Relaxed structures from a DFT study of Mg on Al's site next to interstitial H in Al2O3 (R-3c)

They can include metastable forms and reference structures, such as a clean host or a free molecule. Learned potentials proposed many of the starting structures, and made any amorphous part.

A periodic cell (Al75HMgO114, charge -2), relaxed in r2SCAN:
191
Lattice="4.7594 10.9914 -4.332 7.1392 -9.6175 -4.332 -11.8986 -1.3739 -4.332" pbc="T T T"
O -0.734 -1.474 -11.909
O 1.649 0.114 -11.911
O -0.921 1.377 -11.917
Al 0.005 0.006 -11.072
Al 0.004 -2.747 -10.589
Al -2.381 1.371 -10.591
Al 2.389 1.382 -10.595
O -3.985 -1.28 -9.753
O 0.73 -1.264 -9.75
O 5.484 -1.259 -9.75
O -1.452 -0.001 -9.752
O 3.298 0.001 -9.755
O 0.728 1.261 -9.76
O -1.648 2.861 -9.758
O 0.92 4.123 -9.755
O -1.668 -5.366 -9.727
O -3.843 -4.11 -9.735
O 0.919 -4.124 -9.746
O -1.641 -2.858 -9.745
O 3.103 -2.861 -9.75
O -4.021 1.261 -9.747
O 5.484 1.268 -9.734
O 3.112 2.86 -9.743
O -3.824 4.13 -9.747
O -1.646 5.388 -9.745
Al -4.76 -5.489 -8.899
Al -0.003 -5.51 -8.915
Al -2.36 -1.38 -8.903
Al 2.38 -1.37 -8.905
Al 7.131 -1.367 -8.905
Al 0.002 2.747 -8.912
Al -4.735 2.755 -8.896
Al -2.385 6.869 -8.903
Al 4.755 2.751 -8.813
Al -4.754 -8.24 -8.426
Al -2.373 -4.128 -8.419
Al 2.375 -4.124 -8.422
Al -4.738 -0.036 -8.431
Al 0.005 0.006 -8.421
Al 4.75 0.014 -8.409
Al 9.515 0.004 -8.422
Al -2.371 4.13 -8.423
Al 2.382 4.11 -8.414
Al -4.765 8.246 -8.423
O -0.92 -9.614 -7.593
O -3.108 -8.353 -7.581
O -5.491 -6.762 -7.575
O -0.725 -6.766 -7.597
O -3.299 -5.496 -7.574
O 1.461 -5.498 -7.579
O -5.483 -4.246 -7.575
O -0.723 -4.236 -7.58
O 4.023 -4.233 -7.581
O -3.091 -2.647 -7.571
O 1.65 -2.642 -7.585
O 6.399 -2.632 -7.582
O -5.637 -1.413 -7.579
O -0.91 -1.378 -7.583
O 3.84 -1.391 -7.604
O 8.596 -1.365 -7.581
O -3.089 -0.125 -7.58
O 1.651 -0.118 -7.598
O 6.418 -0.123 -7.596
O -0.756 1.487 -7.612
O 4.027 1.481 -7.569
O 8.791 1.488 -7.585
O 1.422 2.742 -7.622
O -3.275 2.77 -7.578
O 6.232 2.754 -7.568
O -5.487 4.014 -7.583
O -0.735 4.02 -7.586
O 4.028 4.039 -7.599
O 8.791 4.011 -7.584
O -7.868 5.634 -7.579
O -3.111 5.61 -7.58
O 1.646 5.606 -7.584
O -5.679 6.872 -7.568
O -0.926 6.867 -7.58
O -3.11 8.133 -7.577
O -5.357 1.474 -7.538
Al -7.153 1.367 -7.034
Al 7.127 1.375 -6.752
Al 4.761 5.489 -6.761
Al -7.14 -6.872 -6.739
Al -2.367 -6.875 -6.739
Al 2.371 -6.878 -6.737
Al -4.745 -2.76 -6.736
Al 0.006 -2.755 -6.736
Al 4.755 -2.747 -6.738
Al 9.514 -2.738 -6.74
Al -2.38 1.375 -6.741
Al 2.368 1.383 -6.712
Al -4.761 5.491 -6.738
Al -0.005 5.496 -6.736
Al -2.383 9.63 -6.735
Al 2.364 -9.61 -6.253
Al -4.755 -5.502 -6.257
Al 0.002 -5.511 -6.26
Al 4.754 -5.499 -6.259
Al -2.373 -1.375 -6.252
Al 2.387 -1.367 -6.259
Al 7.136 -1.368 -6.251
Al -0.002 2.741 -6.265
Al -9.529 2.759 -6.251
Al -2.386 6.879 -6.256
Al 2.376 6.87 -6.255
Al 7.132 6.869 -6.258
Al -7.121 -1.371 -6.224
Al -4.764 2.733 -6.242
Al 4.734 2.742 -5.976
O 2.955 2.723 -5.551
O 3.144 0.08 -5.469
O 0.846 1.34 -5.487
O 5.753 1.251 -5.457
O 5.56 4.347 -5.468
O 3.113 -8.134 -5.417
O 0.923 -6.876 -5.409
O 5.678 -6.868 -5.415
O -1.653 -5.605 -5.427
O 3.109 -5.611 -5.418
O 7.856 -5.592 -5.388
O -8.793 -4.023 -5.408
O -4.028 -4.017 -5.412
O 0.726 -4.019 -5.419
O 5.487 -4.021 -5.412
O -6.21 -2.759 -5.402
O -1.459 -2.755 -5.418
O 3.297 -2.763 -5.426
O -8.794 -1.513 -5.392
O -4.018 -1.494 -5.402
O 0.727 -1.501 -5.42
O 5.49 -1.51 -5.411
O -6.375 0.091 -5.391
O -1.654 0.105 -5.412
O -8.604 1.366 -5.441
O -3.818 1.375 -5.399
O -6.406 2.647 -5.43
O -1.654 2.643 -5.418
O -4.032 4.232 -5.413
O 0.691 4.256 -5.42
O -1.477 5.507 -5.412
O 3.297 5.513 -5.416
O 0.716 6.773 -5.426
O 5.482 6.797 -5.417
O 3.097 8.358 -5.409
O 0.918 9.624 -5.415
Al 4.761 -8.242 -4.577
Al -2.377 -4.128 -4.573
Al 2.375 -4.127 -4.576
Al -9.51 0.002 -4.591
Al -4.753 0 -4.568
Al 0.016 0.002 -4.576
Al -2.383 4.121 -4.574
Al 2.341 4.132 -4.567
Al 4.751 8.257 -4.568
Al 4.736 -0.028 -4.548
H 4.708 2.742 -4.34
Al -7.132 1.366 -4.186
Al 2.372 -6.876 -4.085
Al 4.761 -2.766 -4.091
Al -4.762 -2.75 -4.085
Al -0.003 -2.742 -4.088
Al -2.374 1.371 -4.091
Al -0.017 5.507 -4.089
Al 4.756 5.528 -4.107
Mg 2.36 1.377 -4.05
O 1.658 -5.371 -3.266
O -0.925 -4.118 -3.254
O 3.841 -4.134 -3.251
O -0.772 -1.283 -3.253
O -5.49 1.263 -3.251
O 1.61 5.45 -3.252
O -3.116 -2.865 -3.246
O 1.649 -2.87 -3.25
O -5.485 -1.271 -3.233
O 4.035 -1.324 -3.241
O 1.379 -0.093 -3.216
O -3.305 0.001 -3.244
O 4.075 1.108 -3.152
O -0.735 1.269 -3.246
O -3.113 2.857 -3.248
O 1.607 2.978 -3.216
O -0.942 4.132 -3.246
O 3.775 4.264 -3.194
Al -2.393 -1.375 -2.406
Al 2.379 -1.377 -2.413
Al 0.002 2.76 -2.412
Al 0.005 -0.015 -1.935
O 0.911 -1.381 -1.057
O -1.651 -0.111 -1.083
O 0.727 1.487 -1.084
